Relaxed structures from a DFT study of an O vacancy holding one H in amorphous In-Ga-Zn oxide (In:Ga:Zn = 1:4:1)

They can include metastable forms and reference structures, such as a clean host or a free molecule. Learned potentials proposed many of the starting structures, and made any amorphous part.

A periodic cell (Ga48HIn12O101Zn12, charge +1), relaxed in r2SCAN:
174
Lattice="12.8 0 0 0 12.8 0 0 0 12.8" pbc="T T T"
O 8.522 12.778 0.093
O 7.453 4.594 0.223
O 5.441 0.062 0.329
Zn 11.918 5.709 0.291
O 8.436 9.875 0.309
O 11.049 10.756 0.294
O 12.761 3.935 0.381
O 2.7 5.963 0.365
O 4.902 3.881 0.465
O 11.734 1.271 0.558
Ga 5.349 1.949 0.602
O 9.578 2.975 0.596
Ga 1.659 10.698 0.554
In 6.982 11.403 0.643
Zn 1.685 7.646 0.805
Ga 2.628 0.832 1.175
Zn 1.46 4.651 1.315
O 10.297 5.587 1.258
O 10.799 8.373 1.33
Ga 4.311 8.839 1.29
Zn 8.784 1.359 1.366
O 7.878 6.894 1.483
O 2.554 9.212 1.588
Ga 9.79 9.992 1.585
O 2.839 11.881 1.591
O 0.368 6.505 1.736
O 6.831 2.146 1.754
In 4.259 5.402 1.77
O 5.694 10.005 1.754
O 1.453 1.954 2.049
Ga 7.076 4.051 1.986
O 4.965 7.299 2.027
O 4.078 1.644 2.052
Ga 10.075 3.976 2.064
Ga 9.588 7.156 2.097
Ga 12.44 1.774 2.17
O 0.482 11.032 2.267
Zn 6.756 8.031 2.512
O 7.196 11.987 2.705
O 2.647 4.469 2.877
O 8.763 8.881 2.913
O 10.056 11.266 2.934
O 11.519 3.207 2.983
O 8.556 4.103 3.103
O 5.707 4.605 3.097
O 9.438 1.245 3.226
Ga 2.033 11.482 3.196
In 5.677 0.883 3.273
Ga 12.398 7.087 3.284
Ga 11.838 11.417 3.328
O 12.11 0.518 3.475
Ga 6.055 10.644 3.578
O 10.587 6.726 3.703
In 2.723 2.418 3.847
O 0.217 8.642 3.99
Ga 8.569 12.482 3.974
O 6.206 8.912 4.174
Zn 12.557 4.108 4.27
O 2.758 10.303 4.342
O 4.977 11.955 4.271
O 2.167 0.201 4.372
Zn 8.328 2.725 4.437
Zn 2.43 5.617 4.497
O 0.424 5.908 4.549
O 7.249 1.081 4.643
O 4.7 2.336 4.649
O 3.22 7.378 4.633
Ga 8.852 9.43 4.643
Ga 10.863 1.217 4.665
Ga 1.988 8.708 4.691
Ga 5.265 4.247 4.884
O 12.609 11.171 5.009
O 1.167 3.081 5.06
O 7.736 10.922 5.054
O 10.508 9.743 5.328
Ga 9.958 6.765 5.451
O 9.82 12.651 5.458
O 5.934 5.968 5.602
In 5.072 7.889 5.556
Ga 0.743 12.679 5.561
O 9.884 2.446 5.737
O 3.577 4.555 5.7
O 8.495 7.856 5.662
Ga 12.257 9.313 5.703
O 6.832 3.551 5.794
In 3.613 11.595 5.862
O 12.355 1.167 6.094
O 9.168 5.199 6.064
In 6.052 1.586 6.344
O 11.872 4.336 6.299
Ga 12.706 6.041 6.419
O 11.433 7.359 6.401
O 1.155 8.775 6.366
Ga 7.359 5.225 6.462
O 4.316 9.726 6.529
Ga 0.237 2.805 6.729
Zn 10.469 11.199 6.775
Ga 7.542 11.303 6.927
O 1.741 11.871 6.899
O 4.444 0.374 6.998
Ga 9.287 1.036 7.065
Ga 10.093 3.83 7.057
O 7.585 0.294 7.187
O 1.528 6.05 7.185
Ga 2.813 4.708 7.37
Ga 8.087 8.422 7.414
O 6.296 8.143 7.451
O 8.826 10.113 7.504
O 11.98 10.131 7.624
H 3.374 7.647 7.815
O 1.66 3.268 7.851
Ga 1.817 7.93 7.922
O 8.836 2.615 8.041
Ga 5.155 9.467 8.109
O 10.353 12.724 8.058
Ga 0.867 10.884 8.194
O 11.732 2.629 8.273
O 7.347 5.427 8.317
O 6.299 10.935 8.275
O 5.812 2.259 8.426
O 10.288 4.983 8.585
O 9.211 7.565 8.582
Ga 4.422 0.983 8.716
In 11.041 8.581 8.728
O 3.805 5.017 8.85
O 12.796 7.494 8.78
Zn 5.601 5.38 8.97
O 1.842 9.564 8.965
In 11.798 0.723 9.262
Ga 7.472 2.277 9.292
Ga 8.852 5.901 9.341
O 0.543 12.182 9.444
Ga 11.455 3.971 9.54
O 2.938 1.642 9.59
Ga 1.497 3.138 9.718
O 4.62 9.002 9.753
O 0.3 4.694 9.882
Ga 6.674 11.795 9.904
O 4.938 12.588 10.025
O 7.704 0.617 10.068
Ga 0.437 6.504 10.251
O 2.177 7.087 10.424
O 8.38 11.046 10.424
O 0.313 1.961 10.657
O 7.687 3.477 10.675
O 10.434 9.063 10.702
In 2.705 9.133 10.816
O 5.517 5.574 10.947
Zn 1.648 12.715 10.925
O 10.813 0.163 11.054
O 10.705 3.372 11.09
O 2.563 3.774 11.145
Ga 9.019 12.659 11.139
Ga 3.646 2.324 11.168
In 3.452 5.673 11.167
O 9.039 5.771 11.153
O 7.373 8.186 11.172
Ga 5.714 8.957 11.229
Ga 8.736 9.485 11.308
O 5.434 2.294 11.469
O 5.973 10.806 11.537
O 12.171 6.892 11.657
O 2.934 11.051 11.685
Ga 6.16 4.045 11.76
Ga 4.45 12.082 11.775
Ga 9.056 3.996 11.897
Ga 12.088 2.624 12.105
O 3.011 0.911 12.176
O 4.3 8.423 12.257
In 11.76 8.872 12.312
O 1.025 9.164 12.326
Zn 7.785 6.643 12.403
O 0.71 12.132 12.524
Ga 11.718 12.347 12.583

A periodic cell (Ga48HIn12O101Zn12, charge +1), relaxed in HSE06:
174
Lattice="12.8 0 0 0 12.8 0 0 0 12.8" pbc="T T T"
O 8.5 12.79 0.086
O 7.487 4.591 0.216
O 5.428 0.051 0.319
Zn 11.918 5.715 0.304
O 8.435 9.906 0.314
O 11.048 10.761 0.298
O 12.775 3.946 0.368
O 2.729 5.949 0.363
O 11.762 1.274 0.542
Ga 5.346 1.932 0.612
O 9.59 2.965 0.58
O 5.007 3.894 0.553
Ga 1.64 10.68 0.577
In 6.975 11.415 0.646
Zn 1.697 7.637 0.788
Ga 2.624 0.822 1.169
Zn 1.469 4.665 1.31
O 10.302 5.589 1.275
O 10.791 8.381 1.318
Ga 4.316 8.847 1.281
Zn 8.769 1.367 1.368
O 7.895 6.922 1.463
O 2.56 9.205 1.577
Ga 9.788 9.994 1.586
O 2.818 11.875 1.59
O 0.377 6.516 1.737
O 5.692 10.012 1.749
O 6.819 2.121 1.767
In 4.264 5.412 1.788
O 4.075 1.626 2.046
Ga 7.027 4.033 1.964
Ga 10.055 3.972 2.049
O 4.963 7.305 2.011
O 1.454 1.938 2.056
Ga 9.595 7.163 2.095
Ga 12.437 1.774 2.163
O 0.483 11.014 2.285
Zn 6.757 8.029 2.504
O 7.186 11.986 2.71
O 2.657 4.471 2.876
O 8.771 8.881 2.918
O 10.061 11.247 2.946
O 11.514 3.21 2.959
O 8.527 4.073 3.068
O 5.709 4.63 3.12
O 9.427 1.229 3.233
Ga 2.033 11.481 3.203
In 5.658 0.879 3.288
Ga 12.409 7.08 3.29
Ga 11.838 11.418 3.333
O 12.091 0.517 3.461
Ga 6.049 10.643 3.568
O 10.595 6.74 3.7
In 2.717 2.417 3.841
O 0.233 8.621 4.015
Ga 8.552 12.483 3.983
O 6.195 8.915 4.164
Zn 12.553 4.082 4.267
O 4.969 11.946 4.267
O 2.157 0.197 4.368
Zn 8.325 2.716 4.424
O 2.75 10.308 4.354
Zn 2.438 5.617 4.504
O 0.426 5.885 4.533
O 7.23 1.081 4.643
O 4.685 2.34 4.642
Ga 8.87 9.442 4.638
Ga 10.855 1.199 4.665
O 3.226 7.384 4.662
Ga 1.997 8.711 4.719
Ga 5.259 4.254 4.893
O 12.602 11.173 5.014
O 1.175 3.074 5.058
O 7.739 10.919 5.055
O 10.515 9.737 5.344
Ga 9.963 6.769 5.445
O 9.81 12.647 5.462
O 5.933 5.975 5.622
In 5.088 7.894 5.553
Ga 0.747 12.671 5.564
O 9.882 2.439 5.732
O 3.579 4.562 5.715
O 8.512 7.869 5.661
Ga 12.257 9.306 5.707
O 6.817 3.552 5.799
In 3.619 11.585 5.866
O 12.365 1.169 6.073
O 9.165 5.204 6.058
In 6.052 1.59 6.341
O 11.872 4.32 6.288
Ga 12.707 6.02 6.393
O 11.448 7.341 6.382
O 1.153 8.799 6.384
Ga 7.358 5.221 6.464
O 4.32 9.719 6.534
Ga 0.242 2.799 6.726
Zn 10.473 11.199 6.786
Ga 7.543 11.313 6.921
O 1.747 11.862 6.896
O 4.454 0.368 6.986
Ga 10.091 3.829 7.042
Ga 9.293 1.038 7.067
O 7.591 0.302 7.172
O 1.514 6.057 7.175
Ga 2.805 4.726 7.377
O 6.316 8.162 7.442
Ga 8.108 8.432 7.407
O 8.821 10.127 7.501
O 11.977 10.127 7.643
O 1.652 3.286 7.852
H 3.342 7.643 7.865
Ga 1.787 7.94 7.935
O 8.839 2.617 8.035
Ga 5.171 9.47 8.107
O 10.374 12.742 8.051
Ga 0.866 10.886 8.195
O 11.742 2.62 8.269
O 7.351 5.44 8.314
O 6.302 10.946 8.269
O 5.82 2.247 8.416
O 10.293 4.969 8.571
O 9.238 7.575 8.571
Ga 4.427 0.98 8.701
O 3.803 5.043 8.846
O 12.791 7.504 8.802
In 11.052 8.598 8.763
Zn 5.607 5.396 8.99
O 1.819 9.569 8.99
In 11.799 0.729 9.274
Ga 7.477 2.271 9.281
Ga 8.87 5.906 9.316
O 0.543 12.198 9.428
Ga 11.46 3.963 9.529
O 2.949 1.653 9.562
Ga 1.488 3.142 9.714
O 4.628 9.009 9.747
O 0.294 4.703 9.882
Ga 6.679 11.8 9.897
O 4.947 12.602 10.022
O 7.712 0.613 10.055
Ga 0.428 6.508 10.266
O 8.379 11.051 10.427
O 2.165 7.086 10.47
O 0.296 1.985 10.644
O 7.669 3.447 10.685
O 10.433 9.074 10.719
In 2.712 9.129 10.814
Zn 1.655 12.631 10.932
O 5.493 5.548 10.961
O 10.806 0.158 11.053
O 10.708 3.378 11.082
O 2.567 3.764 11.135
O 9.029 5.752 11.123
Ga 9.012 12.661 11.142
Ga 3.625 2.296 11.152
In 3.437 5.657 11.151
O 7.376 8.204 11.184
Ga 5.719 8.97 11.222
Ga 8.734 9.501 11.321
O 5.395 2.315 11.51
O 5.98 10.815 11.526
O 12.163 6.903 11.667
O 2.936 11.052 11.661
Ga 6.167 4.044 11.782
Ga 4.455 12.073 11.76
Ga 9.052 3.981 11.88
Ga 12.09 2.639 12.101
O 2.991 0.901 12.17
O 4.304 8.454 12.25
In 11.76 8.88 12.319
O 1.02 9.163 12.33
Zn 7.809 6.639 12.392
O 0.699 12.098 12.527
Ga 11.715 12.348 12.577

A periodic cell (Ga48HIn12O101Zn12, net moment 1 μB), relaxed in r2SCAN:
174
Lattice="12.8 0 0 0 12.8 0 0 0 12.8" pbc="T T T"
O 5.457 0.067 0.19
O 7.459 4.585 0.168
O 0.024 3.889 0.347
Zn 11.962 5.665 0.294
O 11.126 10.748 0.295
O 4.912 3.911 0.391
O 2.698 5.931 0.366
O 8.485 9.915 0.366
Ga 5.361 1.967 0.511
O 11.807 1.246 0.584
O 9.581 2.987 0.604
In 6.999 11.429 0.577
Ga 1.5 10.627 0.821
Zn 1.696 7.581 0.856
Ga 2.668 0.774 1.137
O 10.32 5.592 1.23
Zn 8.731 1.377 1.268
O 10.83 8.375 1.328
Zn 1.452 4.632 1.372
Ga 4.283 8.873 1.369
O 7.915 6.869 1.495
Ga 9.862 10.011 1.63
O 2.847 11.818 1.624
O 6.826 2.174 1.677
In 4.254 5.379 1.747
O 5.707 10.025 1.736
O 0.377 6.445 1.806
O 2.507 9.137 1.769
Ga 7.084 4.065 1.936
O 4.108 1.641 1.951
O 4.956 7.292 2.009
O 1.494 1.837 2.121
Ga 10.094 3.989 2.062
Ga 9.629 7.16 2.108
Ga 12.471 1.783 2.22
Zn 6.779 8.025 2.442
O 0.515 11.105 2.46
O 7.162 12.115 2.588
O 2.644 4.457 2.93
O 8.859 8.869 2.936
O 10.115 11.351 2.919
O 11.568 3.264 2.963
O 9.371 1.231 3.101
O 8.549 4.129 3.068
O 5.707 4.591 3.062
In 5.688 0.952 3.213
Ga 2.136 11.562 3.317
Ga 12.427 6.987 3.394
Ga 6.098 10.69 3.541
Ga 11.839 11.487 3.519
O 12.106 0.615 3.65
O 10.59 6.633 3.716
In 2.651 2.419 3.919
Ga 8.511 12.508 3.915
O 0.182 8.635 3.983
O 6.246 8.894 4.073
O 4.943 12.01 4.135
O 2.847 10.291 4.408
O 2.196 0.196 4.541
Ga 10.64 1.343 4.466
Zn 8.293 2.894 4.529
Zn 12.398 4.149 4.486
O 7.264 1.178 4.616
O 4.663 2.368 4.605
Zn 2.385 5.636 4.555
Ga 1.959 8.723 4.598
O 0.435 5.902 4.699
O 3.236 7.414 4.691
Ga 8.815 9.412 4.687
O 7.709 10.959 4.809
Ga 5.236 4.267 4.857
O 0.982 2.924 5.086
O 10.514 9.843 5.241
O 12.636 11.2 5.167
O 10.114 2.772 5.44
O 9.738 0.014 5.48
Ga 9.915 6.687 5.454
In 5.166 7.895 5.476
O 5.942 5.957 5.559
O 8.445 7.792 5.644
O 3.544 4.548 5.728
Ga 12.21 9.253 5.73
O 6.786 3.569 5.802
Ga 0.877 12.589 5.839
In 3.763 11.572 5.886
O 9.12 5.168 6.152
In 6.04 1.591 6.306
O 11.389 7.432 6.322
O 1.19 8.788 6.329
O 5.337 10.205 6.3
O 11.965 4.445 6.528
Ga 7.293 5.211 6.564
Ga 7.029 11.039 6.751
Zn 10.341 11.079 6.793
O 4.389 0.445 6.948
O 0.028 0.974 6.9
Ga 0.314 2.811 6.855
Ga 12.665 6.173 6.865
O 1.91 11.555 6.992
O 7.326 0.018 7.126
Ga 10.121 3.719 7.072
O 8.57 10.03 7.119
Ga 9.051 0.696 7.161
O 1.687 6.229 7.264
Ga 7.93 8.336 7.406
Ga 2.94 4.817 7.461
O 6.093 7.99 7.516
O 11.92 9.982 7.649
Ga 2.208 8.005 7.689
O 8.731 2.43 7.787
O 1.725 3.432 7.92
O 10.269 12.528 8.11
Ga 5.005 9.521 8.212
H 3.632 10.272 8.241
Ga 0.859 10.669 8.228
O 11.588 2.646 8.282
O 5.836 2.237 8.371
O 7.203 5.534 8.379
O 10.096 4.832 8.64
O 9.082 7.569 8.605
O 6.476 10.569 8.584
Ga 4.464 0.972 8.686
O 12.341 6.932 8.684
In 10.965 8.459 8.762
O 3.949 5.338 8.851
In 11.914 0.634 9.03
Zn 5.521 6.455 9.001
O 1.559 9.167 9.044
Ga 7.466 2.287 9.249
Ga 8.744 5.864 9.362
O 2.964 1.6 9.538
O 0.503 11.958 9.477
Ga 11.388 3.965 9.572
Ga 1.496 3.106 9.748
O 4.728 8.396 9.764
O 7.86 0.613 9.939
Ga 6.816 11.771 9.894
O 0.258 4.593 9.977
O 5.112 12.636 9.968
Ga 0.416 6.422 10.219
O 2.122 7.014 10.477
O 8.5 11.053 10.476
O 0.339 1.883 10.6
O 7.732 3.506 10.598
O 10.442 9.002 10.729
In 2.689 9.038 10.852
Zn 1.674 12.528 10.904
O 10.95 0.183 10.995
O 5.577 5.756 11.018
Ga 3.667 2.264 11.119
O 10.714 3.333 11.136
O 2.634 3.753 11.083
In 3.499 5.649 11.137
Ga 9.156 12.692 11.074
O 9.069 5.774 11.161
O 7.408 8.19 11.257
Ga 5.714 8.885 11.257
O 3.006 11.055 11.313
O 5.465 2.345 11.386
Ga 8.765 9.487 11.372
O 5.998 10.74 11.485
Ga 4.506 12.034 11.639
Ga 6.164 4.12 11.651
O 12.247 6.886 11.686
Ga 9.075 3.997 11.895
O 3.002 0.874 12.133
Ga 12.137 2.564 12.072
O 4.246 8.56 12.327
In 11.786 8.843 12.32
Zn 7.794 6.614 12.414
O 1.065 9.16 12.441
O 0.786 12.062 12.598
Ga 11.787 12.341 12.552
O 8.537 0.011 12.789

A periodic cell (Ga48HIn12O101Zn12, net moment 1 μB), relaxed in HSE06:
174
Lattice="12.8 0 0 0 12.8 0 0 0 12.8" pbc="T T T"
O 5.442 0.054 0.184
O 7.469 4.581 0.164
O 0.03 3.9 0.34
Zn 11.959 5.676 0.306
O 11.126 10.756 0.294
O 4.96 3.912 0.439
O 2.716 5.928 0.365
O 8.487 9.947 0.372
Ga 5.354 1.95 0.517
O 11.832 1.25 0.571
O 9.582 2.984 0.591
In 6.99 11.437 0.585
Ga 1.486 10.617 0.847
Zn 1.703 7.582 0.852
Ga 2.664 0.77 1.138
O 10.323 5.595 1.247
Zn 8.714 1.383 1.263
O 10.823 8.385 1.318
Zn 1.458 4.651 1.368
Ga 4.29 8.877 1.357
O 7.931 6.891 1.486
Ga 9.865 10.019 1.632
O 2.826 11.822 1.633
O 6.811 2.158 1.681
O 5.708 10.024 1.735
In 4.258 5.38 1.752
O 0.381 6.46 1.807
O 2.518 9.14 1.754
O 4.108 1.624 1.947
Ga 7.053 4.047 1.921
O 4.953 7.291 1.985
O 1.494 1.83 2.131
Ga 10.079 3.986 2.051
Ga 9.636 7.17 2.111
Ga 12.47 1.786 2.215
Zn 6.773 8.022 2.436
O 0.517 11.093 2.483
O 7.144 12.115 2.593
O 11.558 3.261 2.949
O 2.654 4.459 2.927
O 8.868 8.871 2.938
O 10.125 11.335 2.934
O 8.528 4.106 3.042
O 9.352 1.216 3.096
O 5.705 4.601 3.072
In 5.669 0.944 3.221
Ga 2.135 11.567 3.329
Ga 12.437 6.985 3.404
Ga 6.091 10.685 3.542
Ga 11.842 11.494 3.533
O 12.087 0.621 3.637
O 10.597 6.65 3.717
In 2.642 2.421 3.919
Ga 8.488 12.512 3.922
O 0.199 8.622 4.01
O 6.227 8.89 4.066
O 4.937 12.005 4.136
Ga 10.619 1.34 4.449
O 2.839 10.3 4.423
O 2.186 0.199 4.545
Zn 8.283 2.896 4.523
Zn 12.4 4.135 4.483
O 7.242 1.182 4.611
O 4.645 2.371 4.6
Zn 2.388 5.642 4.555
Ga 1.968 8.732 4.63
O 0.439 5.882 4.68
O 3.242 7.426 4.714
Ga 8.835 9.423 4.678
O 7.711 10.951 4.801
Ga 5.233 4.267 4.859
O 0.987 2.92 5.089
O 12.625 11.212 5.186
O 10.523 9.833 5.262
O 10.11 2.772 5.43
Ga 9.923 6.692 5.45
O 9.723 0.024 5.472
In 5.178 7.883 5.472
O 5.949 5.954 5.56
O 8.465 7.806 5.64
O 3.549 4.563 5.736
Ga 12.213 9.242 5.742
O 6.776 3.567 5.805
In 3.772 11.567 5.895
Ga 0.888 12.584 5.853
O 9.122 5.175 6.148
In 6.038 1.589 6.305
O 11.404 7.417 6.313
O 5.347 10.218 6.294
O 1.195 8.809 6.352
O 11.97 4.439 6.534
Ga 7.297 5.207 6.56
Ga 7.028 11.045 6.747
Zn 10.347 11.072 6.805
O 4.4 0.442 6.947
O 0.059 0.976 6.92
Ga 0.323 2.808 6.857
Ga 12.652 6.163 6.895
O 1.921 11.55 6.999
O 7.332 0.022 7.107
Ga 10.125 3.715 7.063
O 8.564 10.042 7.123
Ga 9.054 0.694 7.156
O 1.671 6.239 7.267
Ga 7.946 8.344 7.393
Ga 2.929 4.832 7.458
O 6.112 7.999 7.492
Ga 2.212 8.008 7.697
O 11.92 9.967 7.671
O 8.738 2.425 7.783
O 1.721 3.447 7.923
O 10.286 12.542 8.093
Ga 5.025 9.504 8.201
H 3.622 10.211 8.189
Ga 0.865 10.662 8.231
O 11.587 2.638 8.277
O 5.847 2.228 8.363
O 7.213 5.549 8.37
O 10.1 4.821 8.632
O 9.099 7.578 8.594
O 6.467 10.583 8.576
Ga 4.47 0.974 8.681
O 12.329 6.942 8.701
O 3.93 5.355 8.846
In 10.968 8.47 8.796
In 11.919 0.635 9.028
Zn 5.521 6.439 9.008
O 1.575 9.17 9.054
Ga 7.473 2.276 9.241
Ga 8.76 5.872 9.34
O 2.976 1.616 9.525
O 0.501 11.961 9.467
Ga 11.389 3.95 9.566
Ga 1.491 3.119 9.746
O 4.753 8.392 9.757
O 7.87 0.604 9.925
Ga 6.822 11.77 9.89
O 0.249 4.604 9.967
O 5.122 12.645 9.965
Ga 0.406 6.427 10.232
O 2.112 7.017 10.502
O 8.503 11.052 10.475
O 0.325 1.907 10.587
O 7.714 3.475 10.609
O 10.441 9.008 10.746
In 2.689 9.036 10.861
Zn 1.672 12.485 10.912
O 10.946 0.176 10.992
O 5.549 5.726 11.018
Ga 3.646 2.251 11.117
O 10.715 3.34 11.133
O 2.635 3.754 11.078
In 3.485 5.645 11.129
O 9.056 5.755 11.139
Ga 9.153 12.688 11.076
Ga 5.721 8.893 11.25
O 7.414 8.202 11.278
O 3.026 11.05 11.278
O 5.432 2.352 11.413
Ga 8.763 9.5 11.388
O 6.01 10.744 11.479
Ga 4.518 12.025 11.622
Ga 6.16 4.113 11.667
O 12.241 6.9 11.692
Ga 9.064 3.982 11.879
O 2.979 0.875 12.135
Ga 12.139 2.579 12.07
O 4.251 8.58 12.314
In 11.787 8.852 12.329
Zn 7.817 6.609 12.412
O 1.059 9.165 12.446
Ga 11.79 12.342 12.543
O 0.781 12.036 12.6
O 8.511 0.02 12.777

A periodic cell (Ga48HIn12O101Zn12, charge -1), relaxed in r2SCAN:
174
Lattice="12.8 0 0 0 12.8 0 0 0 12.8" pbc="T T T"
O 8.524 0.011 0.013
O 5.452 0.068 0.187
O 7.463 4.589 0.18
O 0 3.867 0.332
Zn 11.934 5.646 0.271
O 11.128 10.733 0.322
O 4.94 3.911 0.438
O 2.695 5.902 0.367
O 8.476 9.921 0.389
Ga 5.351 1.965 0.528
O 11.801 1.229 0.58
O 9.579 2.977 0.593
In 6.978 11.419 0.619
Zn 1.7 7.562 0.802
Ga 1.496 10.606 0.832
Ga 2.66 0.759 1.126
O 10.294 5.589 1.219
Zn 8.697 1.389 1.28
Zn 1.432 4.615 1.346
O 10.782 8.359 1.333
Ga 4.282 8.867 1.385
O 7.869 6.835 1.579
O 2.855 11.8 1.607
O 6.811 2.183 1.697
Ga 9.838 9.998 1.66
In 4.22 5.38 1.779
O 0.356 6.429 1.758
O 2.486 9.099 1.804
O 5.673 10.043 1.787
Ga 7.048 4.082 1.945
O 5.009 7.263 1.867
O 4.096 1.619 1.958
O 1.482 1.807 2.116
Ga 10.072 3.985 2.054
Ga 9.589 7.149 2.133
Ga 12.461 1.78 2.213
O 0.527 11.134 2.466
Zn 6.718 7.907 2.639
O 7.136 12.129 2.608
O 2.612 4.399 2.902
O 10.11 11.349 2.926
O 11.546 3.255 2.951
O 8.819 8.865 2.978
O 9.351 1.225 3.101
O 8.531 4.119 3.064
O 5.697 4.631 3.093
In 5.68 0.941 3.231
Ga 12.393 6.966 3.345
Ga 2.159 11.595 3.316
Ga 11.838 11.486 3.524
O 12.089 0.619 3.645
Ga 6.049 10.629 3.601
O 10.561 6.605 3.712
In 2.639 2.415 3.923
O 0.108 8.65 3.852
Ga 8.49 12.498 3.915
O 6.03 8.831 4.177
O 4.93 12.007 4.152
O 3.141 7.338 4.305
Ga 1.939 8.709 4.33
O 2.844 10.297 4.381
O 2.198 0.222 4.541
Ga 10.62 1.349 4.451
Zn 8.28 2.913 4.548
Zn 12.343 4.132 4.505
Zn 2.313 5.606 4.51
O 7.262 1.187 4.633
O 4.66 2.382 4.606
O 0.374 5.882 4.657
Ga 8.848 9.418 4.734
O 7.688 10.93 4.794
Ga 5.214 4.297 4.882
O 0.952 2.92 5.088
O 10.565 9.849 5.213
O 12.634 11.228 5.177
O 10.129 2.791 5.433
O 9.733 0.016 5.476
Ga 9.925 6.679 5.463
O 5.878 5.987 5.615
In 4.868 7.879 5.649
O 3.504 4.558 5.713
O 8.465 7.788 5.655
Ga 12.256 9.223 5.678
O 6.78 3.596 5.811
Ga 0.896 12.593 5.847
In 3.776 11.566 5.904
O 1.224 8.74 6.128
O 9.106 5.171 6.159
In 6.042 1.609 6.315
O 11.402 7.436 6.309
O 5.381 10.308 6.383
O 11.968 4.469 6.558
Ga 7.269 5.255 6.574
Ga 7.073 11.058 6.78
Zn 10.429 11.089 6.762
O 4.383 0.478 6.946
O 0.088 0.976 6.944
Ga 0.315 2.826 6.869
Ga 12.697 6.209 6.877
O 1.934 11.54 6.975
O 7.349 0.037 7.144
Ga 10.118 3.736 7.077
O 8.632 10.036 7.059
Ga 9.077 0.693 7.172
O 1.717 6.28 7.216
Ga 2.499 8.066 7.337
Ga 7.947 8.359 7.414
Ga 2.929 4.861 7.456
O 6.149 8.024 7.598
O 11.979 9.947 7.634
O 8.752 2.43 7.788
O 1.728 3.459 7.926
O 10.317 12.521 8.089
Ga 0.925 10.606 8.21
O 11.598 2.641 8.287
Ga 5.06 9.583 8.252
O 5.857 2.239 8.385
O 7.205 5.529 8.398
H 3.806 10.502 8.464
O 9.103 7.58 8.611
O 6.61 10.539 8.631
Ga 4.484 0.967 8.689
O 10.081 4.827 8.658
O 12.314 6.908 8.694
In 10.979 8.469 8.763
O 1.752 9.094 8.847
O 3.949 5.361 8.854
In 11.961 0.612 9.028
Zn 5.523 6.5 8.985
Ga 7.489 2.293 9.254
Ga 8.742 5.884 9.377
O 2.978 1.599 9.53
O 0.527 11.89 9.469
Ga 11.395 3.97 9.567
Ga 1.501 3.113 9.748
O 4.737 8.397 9.783
O 7.903 0.624 9.948
Ga 6.859 11.778 9.918
O 0.263 4.594 9.989
O 5.156 12.647 9.975
Ga 0.422 6.433 10.211
O 8.537 11.065 10.52
O 0.347 1.871 10.587
O 7.729 3.502 10.615
O 2.099 7.024 10.576
O 10.449 9.009 10.74
In 2.724 9.042 10.753
Zn 1.679 12.498 10.9
O 10.974 0.176 11.004
O 5.576 5.756 11.031
Ga 3.667 2.254 11.116
O 10.709 3.329 11.126
O 2.642 3.749 11.084
In 3.503 5.651 11.128
Ga 9.176 12.706 11.114
O 9.049 5.789 11.182
O 7.41 8.189 11.304
Ga 5.712 8.882 11.288
O 3.018 11.054 11.282
O 5.457 2.354 11.405
Ga 8.771 9.487 11.398
O 6.016 10.74 11.501
Ga 4.521 12.02 11.629
Ga 6.161 4.125 11.669
O 12.217 6.878 11.67
Ga 9.074 4.007 11.897
O 2.99 0.87 12.125
Ga 12.12 2.538 12.058
O 4.216 8.621 12.331
In 11.782 8.826 12.343
O 1.066 9.161 12.433
Zn 7.767 6.617 12.475
O 0.794 12.047 12.599
Ga 11.795 12.318 12.565
